Relaxed surfaces of Ba4ZrO6 (R-3c)

Miller indices refer to the conventional cell with roughly a = 10.6 Å, c = 13.1 Å. A slab's termination, or an adsorbate's site, needn't be the most stable one. Unless it was free, the lattice is the bulk crystal's, which may come from another functional.

A (12-32) slab (32 Ba, 48 O and 8 Zr atoms), relaxed in r2SCAN:
88
Lattice="10.5071 0 0 0.0943 12.7716 0 0 0 27.859" pbc="T T F"
Ba 8.217 3.428 7.158
O 10.282 2.658 8.297
O 9.189 5.485 8.28
Ba 0.58 7.404 8.296
O 1.656 5.056 8.433
O 6.625 2.342 8.484
Ba 2.217 1.999 8.601
Ba 6.488 12.73 9.03
O 1.172 12.468 9.066
O 8.796 11.676 9.317
O 1.844 9.455 9.42
Zr 10.491 4.351 9.456
Zr 10.547 10.715 9.553
O 9.548 8.886 9.817
Ba 4.72 8.667 10.073
Ba 8.086 6.63 10.333
O 5.455 6.116 10.399
Ba 9.738 1.17 10.488
Ba 2.921 5.373 10.563
O 1.406 3.179 10.684
O 8.911 3.745 10.714
Ba 2.858 11.66 10.725
O 4.227 1.104 10.809
O 0.31 6.091 10.78
Ba 6.324 3.271 10.857
O 5.393 11.077 10.97
O 7.153 0.646 11.375
O 0.276 11.087 11.485
Ba 7.967 10.501 11.742
O 3.586 7.689 12.038
O 6.508 8.286 12.023
Ba 0.946 8.368 12.064
Zr 5.31 0.079 12.326
Zr 5.357 6.444 12.497
O 7.186 5.45 12.763
Ba 2.754 2.358 12.894
O 4.165 4.804 12.895
Ba 9.988 4.511 12.951
O 3.6 12.201 13.216
O 0.158 1.526 13.355
O 5.453 1.739 13.58
O 6.553 11.727 13.738
Ba 8.064 1.07 13.757
Ba 4.676 9.662 13.779
Ba 7.979 7.533 14.102
O 9.585 9.648 14.121
Ba 0.955 11.713 14.08
O 0.084 6.864 14.279
O 5.378 7.077 14.504
O 2.031 9.174 14.643
Ba 6.055 4.092 14.908
O 1.371 3.799 14.964
Ba 2.783 6.245 14.965
O 8.858 3.153 15.096
Zr 0.18 2.159 15.362
Zr 0.226 8.525 15.533
Ba 4.59 0.236 15.795
O 9.536 0.318 15.836
O 1.951 0.914 15.821
Ba 8.171 10.874 16.117
O 5.354 10.287 16.374
O 8.89 7.958 16.484
O 0.237 10.298 16.889
Ba 9.72 5.332 17.002
O 1.309 7.499 17.05
O 5.226 2.513 17.079
O 7.133 4.858 17.145
Ba 2.773 9.715 17.134
O 4.131 5.424 17.175
Ba 2.615 3.23 17.296
Ba 6.306 7.433 17.371
Ba 7.957 1.974 17.526
O 0.082 2.487 17.46
Ba 0.911 12.707 17.786
O 6.59 12.488 18.042
Zr 5.591 10.659 18.306
Zr 5.553 4.252 18.403
O 3.787 11.919 18.439
O 7.342 9.699 18.542
Ba 9.65 8.645 18.829
O 4.459 8.907 18.793
Ba 3.32 6.605 19.258
O 3.88 3.547 19.426
O 9.418 6.261 19.375
Ba 4.956 1.199 19.563
O 6.854 3.118 19.579
O 5.761 5.946 19.562
Ba 7.826 5.175 20.701

A (11-20) slab (16 Ba, 24 O and 4 Zr atoms), relaxed in r2SCAN:
44
Lattice="7.3962 0 0 0.134 10.5063 0 0 0 24.7665" pbc="T T F"
Ba 1.058 0.775 8.128
Ba 2.707 4.478 8.128
O 0.616 6.315 8.122
O 3.283 9.444 8.122
Ba 5.648 7.88 8.462
O 3.235 1.903 8.846
O 0.531 3.35 8.846
O 5.27 5.292 9.136
O 6.025 10.467 9.136
Ba 5.581 2.627 9.605
Zr 7.337 5.258 9.72
Ba 1.95 7.88 9.656
Zr 3.958 10.501 9.72
O 2.038 5.315 10.445
O 1.861 10.444 10.445
O 7.033 7.092 10.77
O 4.262 8.668 10.77
Ba 1.883 2.627 11.331
O 4.382 1.132 11.474
O 6.779 4.121 11.474
Ba 4.537 5.964 11.721
Ba 6.758 9.795 11.721
Ba 0.839 5.964 13.046
Ba 3.06 9.795 13.046
O 0.684 1.132 13.293
O 3.081 4.121 13.293
Ba 5.581 2.627 13.436
O 3.335 7.092 13.996
O 0.564 8.668 13.996
O 5.736 5.315 14.321
O 5.559 10.444 14.321
Zr 3.639 5.258 15.047
Zr 0.26 10.501 15.047
Ba 5.648 7.88 15.111
Ba 1.883 2.627 15.161
O 1.572 5.292 15.631
O 2.327 10.467 15.631
O 6.933 1.903 15.92
O 4.229 3.35 15.92
Ba 1.95 7.88 16.305
Ba 4.756 0.775 16.638
Ba 6.405 4.478 16.638
O 4.314 6.315 16.645
O 6.981 9.444 16.645

A (01-12) slab (16 Ba, 24 O and 4 Zr atoms), relaxed in r2SCAN with the first 16 atoms held:
44
Lattice="7.3962 0 0 0 10.4124 0 0 0 26.3063" pbc="T T F"
Ba 2.733 1.88 11.256
Ba 6.431 3.326 11.256
O 3.009 6.929 11.663
O 6.707 8.689 11.663
O 0.267 1.044 12.348
O 3.965 4.162 12.348
Ba 5.38 0 13.153
Ba 1.682 5.206 13.153
Ba 5.38 6.652 13.153
Ba 1.682 8.966 13.153
O 3.096 1.044 13.959
O 6.794 4.162 13.959
O 0.354 6.929 14.644
O 4.052 8.689 14.644
Ba 0.63 1.88 15.05
Ba 4.328 3.326 15.05
Ba 5.383 1.392 8.304
Ba 1.685 3.814 8.304
O 2.794 6.167 8.847
O 6.492 9.451 8.847
O 0.2 1.812 9.315
O 3.899 3.394 9.315
Ba 0.536 7.125 9.867
Ba 4.234 8.493 9.867
Zr 3.651 5.233 10.447
O 5.552 5.915 10.445
O 1.854 9.703 10.445
Zr 7.349 10.385 10.447
O 5.141 0.779 10.64
O 1.442 4.427 10.64
O 5.553 0.644 15.588
O 1.855 4.562 15.588
Zr 3.62 0.055 15.81
Zr 7.319 5.151 15.81
O 5.119 5.909 16.049
O 1.421 9.71 16.049
Ba 2.678 7.145 16.391
Ba 6.376 8.474 16.391
O 2.873 1.624 16.888
O 6.571 3.582 16.888
O 0.109 6.335 17.567
O 3.807 9.284 17.567
Ba 1.867 0.137 18.372
Ba 5.565 5.069 18.372

A (10-11) slab (16 Ba, 24 O and 4 Zr atoms), relaxed in r2SCAN with the first 15 atoms held:
44
Lattice="7.3962 0 0 -0.067 7.3959 0 0 0 29.7388" pbc="T T F"
Ba 1.682 0.981 12.799
O 5.522 4.283 13.081
O 2.942 5.884 13.197
Zr 3.497 3.864 13.621
O 4.052 1.844 14.045
O 1.472 3.445 14.162
Ba 5.313 6.747 14.443
O 0.354 0.605 15.296
Ba 6.364 3.059 15.47
Ba 1.615 5.73 15.47
O 3.898 4.423 15.645
Ba 2.666 2.041 16.497
O 6.727 5.567 16.779
O 5.171 0.736 16.895
Zr 7.195 0.199 17.319
Ba 2.076 6.044 7.924
O 0.726 0.911 7.995
Ba 6.268 3.235 8.323
O 3.899 4.329 8.601
O 7.211 5.549 9.133
Ba 2.699 2.149 9.316
O 5.327 0.885 9.403
Zr 7.268 0.196 9.694
O 1.986 7.064 10.261
O 0.253 2.285 10.489
Ba 4.324 5.765 10.768
O 3.101 3.286 11.647
Ba 0.681 4.749 11.706
Ba 5.447 1.971 11.814
O 6.694 7.106 11.773
O 0.256 2.192 17.776
O 1.733 7.003 17.809
Ba 4.248 5.759 18.057
O 3.068 3.471 18.808
Ba 5.501 2.223 19.194
Ba 0.459 4.754 19.256
O 6.508 7.216 19.392
Ba 1.638 0.758 20.278
O 5.238 4.499 20.436
Zr 3.206 3.721 20.779
O 2.779 5.788 20.863
O 3.933 1.755 21.131
O 1.331 3.153 21.071
Ba 4.998 6.723 21.551

A (01-12) slab (16 Ba, 24 O and 4 Zr atoms), relaxed in r2SCAN with the first 16 atoms held:
44
Lattice="7.3962 0 0 0 10.4124 0 0 0 26.3063" pbc="T T F"
Ba 2.733 1.88 11.256
Ba 6.431 3.326 11.256
O 3.009 6.929 11.663
O 6.707 8.689 11.663
O 0.267 1.044 12.348
O 3.965 4.162 12.348
Ba 5.38 0 13.153
Ba 1.682 5.206 13.153
Ba 5.38 6.652 13.153
Ba 1.682 8.966 13.153
O 3.096 1.044 13.959
O 6.794 4.162 13.959
O 0.354 6.929 14.644
O 4.052 8.689 14.644
Ba 0.63 1.88 15.05
Ba 4.328 3.326 15.05
Ba 1.489 10.175 7.892
Ba 1.703 3.886 8.3
O 2.84 6.262 8.845
O 6.9 9.249 8.77
O 0.638 1.59 9.276
O 3.766 3.49 9.427
Ba 4.389 8.464 9.86
Ba 0.615 7.073 10.015
O 1.932 9.659 10.249
Zr 7.176 0.05 10.49
Zr 3.673 5.244 10.453
O 5.568 5.926 10.496
O 5.264 0.648 10.673
O 1.34 4.475 10.667
O 5.722 0.731 15.639
O 1.798 4.558 15.633
Zr 7.281 5.157 15.816
O 1.493 9.693 15.81
Zr 3.388 10.375 15.853
O 5.13 5.96 16.058
Ba 6.446 8.546 16.291
Ba 2.672 7.155 16.447
O 3.295 1.716 16.879
O 6.424 3.617 17.03
O 0.161 6.369 17.537
O 4.221 9.357 17.461
Ba 5.359 1.321 18.006
Ba 5.572 5.444 18.414

A (01-11) slab (40 Ba, 60 O and 10 Zr atoms), relaxed in r2SCAN with the first 36 atoms held:
110
Lattice="10.4124 0 0 -5.2062 15.7607 0 0 0 28.1294" pbc="T T F"
O 3.483 2.716 11.869
Zr 5.206 14.088 12.216
O 1.723 9.7 12.562
Ba 1.88 15.115 12.626
O 6.25 2.043 12.834
Ba 1.446 4.464 12.832
Ba 5.206 4.464 12.832
O 6.25 6.886 12.83
O 5.885 12.152 12.813
O 0.679 12.538 12.852
Ba 7.086 9.575 13.038
O -3.483 14.99 13.102
Zr 0 10.601 13.448
O 3.483 6.213 13.795
Ba 3.326 11.628 13.859
O -0.679 8.665 14.045
Ba 0 0.978 14.065
Ba 3.76 0.978 14.065
O -1.044 3.399 14.063
O 4.527 9.051 14.084
O 4.162 14.317 14.066
Ba -1.88 6.088 14.27
O -1.723 11.503 14.335
Zr 5.206 7.115 14.681
O 1.723 2.726 15.027
Ba 1.88 8.142 15.092
O 5.885 5.178 15.278
O 0.679 5.565 15.317
O 1.044 10.831 15.299
Ba -3.76 13.252 15.297
Ba 0 13.252 15.297
O 1.044 15.673 15.296
Ba 7.086 2.601 15.503
O 6.929 8.017 15.567
Zr 0 3.628 15.914
O -1.723 15 16.26
O 6.293 10.085 7.811
O 1.222 5.183 8.076
Ba 6.644 3.018 8.213
Ba 1.779 7.513 8.244
O 4.769 6.907 8.637
Ba -0.419 14.675 8.732
Zr 5.115 8.852 8.768
O 1.761 13.765 8.84
O 8.557 4.334 8.996
O 4.149 1.762 9.147
Ba -1.852 10.05 9.069
O -0.621 7.287 9.202
O 3.393 9.692 9.3
Ba 3.568 15.166 9.333
Ba 3.237 4.335 9.424
O -1.127 12.397 9.444
Zr -0.109 5.113 9.568
O 6.968 1.205 9.907
Ba 5.385 11.822 9.885
Ba 7.141 6.309 10.224
Ba 1.468 11.728 10.326
O -4.25 14.135 10.345
O 0.703 3.407 10.439
O 5.857 3.887 10.383
O 6.181 9.037 10.444
Ba 1.836 0.973 10.612
O 1.907 6.322 10.653
Zr 5.183 1.752 10.923
O 3.573 13.146 11.282
O -0.624 15.616 11.404
Ba 8.552 2.884 11.476
O -1.056 5.516 11.583
Ba 0.023 7.853 11.601
O -1.105 10.305 11.65
O 9.595 0.286 11.696
Ba 3.683 8.056 11.747
Ba -1.849 13.088 11.826
Ba 3.372 4.599 16.294
O 9.635 1.662 16.429
Ba -1.443 9.673 16.365
O 4.127 7.439 16.494
Ba 5.261 9.769 16.505
O 4.525 2.1 16.591
O 4.288 12.244 16.63
Ba 3.295 14.922 16.817
O 8.778 4.568 16.855
Zr 5.252 0.23 17.263
Ba 1.933 1.089 17.427
O -3.285 11.579 17.572
O 0.963 8.66 17.659
O 0.696 13.923 17.684
O 0.97 3.631 17.779
Ba 6.698 6 17.82
O 6.946 1.106 17.97
O -4.509 14.449 18.146
Ba 0.171 5.899 18.223
Ba 1.855 11.743 18.273
Zr 5.287 12.37 18.428
O 4.151 5.304 18.672
Ba 8.783 2.607 18.815
Ba -1.774 13.575 18.803
O 3.996 0.368 18.893
O -1.802 8.115 18.884
O 4.876 10.347 18.978
Ba 3.419 7.612 19.064
Ba 4.923 3.003 19.372
O 7.074 4.076 19.393
Zr -0.019 8.86 19.357
O 3.668 13.217 19.384
O -0.392 10.81 19.552
Ba -3.173 10.268 20.008
O 1.146 7.628 20.321
O -3.938 12.659 20.277
Ba 5.143 14.583 20.616

A (21-34) slab (40 Ba, 60 O and 10 Zr atoms), relaxed in r2SCAN:
110
Lattice="7.3962 0 0 -0.134 23.3249 0 0 0 27.4915" pbc="T T F"
O 6.415 2.854 8.293
Ba 5.961 8.004 8.511
Ba 4.716 21.875 8.55
Ba 5.142 12.183 8.578
Ba 1.541 10.539 8.812
O 3.71 9.16 8.903
O 4.31 14.403 8.918
O 5.172 5.524 9.035
O 6.939 22.03 9.005
O 1.706 4.207 9.148
O 5.544 17.081 9.089
Ba 3.964 2.762 9.196
Zr 7.083 4.432 9.206
Ba 2.665 6.607 9.156
Zr 3.657 16.402 9.244
O 3.108 0.298 9.344
O 0.048 12.517 9.384
O 2.955 18.391 9.428
O 1.739 15.609 9.68
Ba 0.362 1.029 9.762
O 0.219 6.605 9.887
Ba 1.489 20.805 9.883
O 6.772 9.773 10.091
Ba 6.635 15.107 10.191
Ba 5.195 18.862 10.838
O 3.986 21.421 11.014
O 6.791 3.761 11.054
O 5.111 12.219 11.095
O 5.514 0.754 11.163
O 1.786 10.954 11.223
Ba 2.725 13.8 11.186
Zr 7.17 11.697 11.305
O 3.922 16.299 11.266
Zr 3.563 0.095 11.361
Ba 1.512 17.482 11.364
Ba 4.228 9.743 11.528
Ba 5.553 5.938 11.594
O 3.157 7.035 11.638
O 2.984 2.203 11.755
O 1.407 22.795 11.831
O 0.221 19.73 11.889
Ba 1.725 4.471 12.196
Ba 0.641 8.478 12.159
O 0.273 13.348 12.365
O 6.705 16.969 12.73
Ba 6.26 21.958 12.693
Ba 5.355 2.457 13.13
O 6.674 10.665 13.078
O 5.507 7.723 13.431
O 5.092 19.403 13.528
O 3.795 23.296 13.52
Ba 2.593 20.775 13.601
O 4.149 5.068 13.659
Zr 3.497 7.099 13.746
Ba 5.382 13.078 13.698
Zr 7.128 18.761 13.746
Ba 1.612 1.119 13.794
O 2.845 9.129 13.832
Ba 4.267 16.747 13.891
O 3.065 14.226 13.972
O 1.768 18.119 13.964
O 1.488 6.474 14.06
O 0.321 3.532 14.414
Ba 1.639 11.74 14.362
Ba 0.6 15.564 14.798
O 0.156 20.553 14.762
O 6.721 0.849 15.126
Ba 6.353 5.719 15.332
Ba 5.27 9.726 15.296
O 6.639 17.792 15.603
O 4.01 11.994 15.737
O 5.453 14.727 15.66
O 3.838 7.162 15.854
Ba 1.441 8.259 15.897
Ba 2.767 4.454 15.963
Zr 3.432 14.102 16.131
Ba 5.348 20.04 16.128
Zr 7.221 2.5 16.187
O 2.938 21.223 16.225
Ba 4.269 0.398 16.306
O 5.209 3.243 16.268
O 1.481 13.443 16.328
O 1.883 1.978 16.396
O 0.203 10.436 16.438
O 2.874 16.101 16.477
Ba 1.666 18.66 16.653
Ba 0.225 22.415 17.301
O 0.222 4.424 17.401
O 6.775 7.592 17.605
Ba 5.371 16.717 17.608
Ba 6.632 13.168 17.73
O 5.121 21.913 17.812
O 6.947 1.68 18.108
O 3.886 13.899 18.148
O 3.905 19.131 18.063
Zr 3.203 21.12 18.248
Ba 4.329 7.59 18.336
Zr 7.307 9.765 18.285
O 5.288 9.99 18.344
Ba 3.03 11.435 18.295
O 1.316 20.441 18.403
O 1.822 8.674 18.456
O -0.079 15.492 18.486
O 3.284 5.037 18.588
O 2.55 23.119 18.574
Ba 5.453 3.658 18.68
Ba 1.853 2.014 18.914
Ba 2.144 15.647 18.942
Ba 1.033 6.193 18.981
O 0.58 11.343 19.199

A (10-10) slab (32 Ba, 48 O and 8 Zr atoms), relaxed in r2SCAN:
88
Lattice="10.4124 0 0 0 12.9262 0 0 0 28.0123" pbc="T T F"
Ba 5.54 3.379 8.06
O 4.297 5.46 8.133
Ba 4.872 9.842 8.06
O 6.115 11.923 8.133
O 4.038 1.51 8.451
O 6.374 7.973 8.451
Ba 2.173 5.539 9.402
Ba 8.239 12.002 9.402
Zr 5.147 0.167 9.498
O 6.855 1.494 9.518
Zr 5.266 6.631 9.498
O 3.557 7.957 9.518
Ba 8.728 3.161 9.731
O 6.944 5.236 9.703
Ba 1.685 9.624 9.731
O 3.469 11.699 9.703
Ba 2.034 1.132 9.919
Ba 8.378 7.595 9.919
O 9.734 0.922 10.788
O 0.679 7.385 10.788
O 0.983 3.419 10.905
O 9.43 9.882 10.905
O 4.036 5.358 11.002
O 6.376 11.821 11.002
O 4.446 1.132 11.323
O 5.966 7.595 11.323
O 8.675 3.417 12.188
O 1.737 9.88 12.188
Ba 6.954 1.146 12.312
Ba 3.458 7.609 12.312
Ba 0.023 5.395 12.43
Ba 10.389 11.858 12.43
Zr 10.406 2.149 12.49
Ba 6.598 5.333 12.457
Zr 0.006 8.612 12.49
Ba 3.814 11.796 12.457
O 1.679 0.924 12.616
Ba 3.433 3.257 12.588
O 8.733 7.387 12.616
Ba 6.979 9.72 12.588
O 9.378 0.946 13.801
O 1.034 7.409 13.801
O 5.878 3.046 14.025
O 0.672 3.417 13.987
O 4.534 9.509 14.025
O 9.74 9.881 13.987
O 4.172 5.517 14.211
O 6.24 11.98 14.211
Ba 8.639 3.206 15.424
O 6.885 5.539 15.396
Ba 1.773 9.669 15.424
O 3.527 12.002 15.396
Zr 5.2 4.315 15.523
Zr 5.212 10.778 15.523
Ba 1.392 1.13 15.555
Ba 5.23 1.068 15.582
Ba 5.183 7.532 15.582
Ba 9.021 7.593 15.555
Ba 1.748 5.317 15.7
Ba 8.664 11.781 15.7
O 3.469 3.046 15.825
O 6.944 9.509 15.825
O 9.653 5.331 16.689
O 0.76 11.794 16.689
O 9.243 1.105 17.01
O 1.17 7.568 17.01
O 6.189 3.044 17.107
O 4.224 9.507 17.107
O 4.528 5.541 17.224
O 5.885 12.004 17.224
Ba 7.241 5.331 18.094
Ba 3.172 11.794 18.094
O 1.738 1.227 18.309
Ba 3.521 3.302 18.281
O 8.675 7.69 18.309
Ba 6.891 9.765 18.281
O 1.649 4.969 18.494
Zr 10.353 6.296 18.514
O 8.763 11.433 18.494
Zr 0.059 12.759 18.514
Ba 7.379 0.924 18.61
Ba 3.033 7.387 18.61
O 9.245 4.953 19.561
O 1.168 11.416 19.561
O 9.503 1.003 19.88
O 0.909 7.466 19.88
Ba 0.334 3.084 19.952
Ba 10.078 9.547 19.952
